Relaxed point defects in HoPaAl4 (P6/mmm)

Each is one defect in a periodic cell, named by the atoms that it adds and removes. Nearby atoms may have rearranged, and its site needn't be the most stable one. Unless it was free, the lattice is the bulk crystal's, which may come from another functional.

One interstitial H atom (Al12HHo3Pa3, net moment 3.4 μB), relaxed in r2SCAN with the lattice free:
19
Lattice="0 -0.0001 7.1822 6.7388 3.8906 0 -6.7388 3.8906 0.0001" pbc="T T T"
Ho -2.25 3.924 0.03
Ho 2.307 3.924 0.03
Ho 0.029 7.76 0.03
Al 0.029 2.609 1.594
Al -2.242 1.298 1.776
Al -4.464 2.609 1.838
Al -4.439 5.189 1.776
Al 0.029 5.231 1.776
Al -2.218 6.5 1.838
Pa 0.029 0.111 3.621
H 0.029 2.609 3.621
Pa -2.135 3.858 3.621
Pa 2.192 3.858 3.621
Al -4.464 2.609 5.404
Al -2.218 6.5 5.404
Al -2.242 1.298 5.467
Al -4.439 5.189 5.467
Al 0.029 5.231 5.467
Al 0.029 2.609 5.648
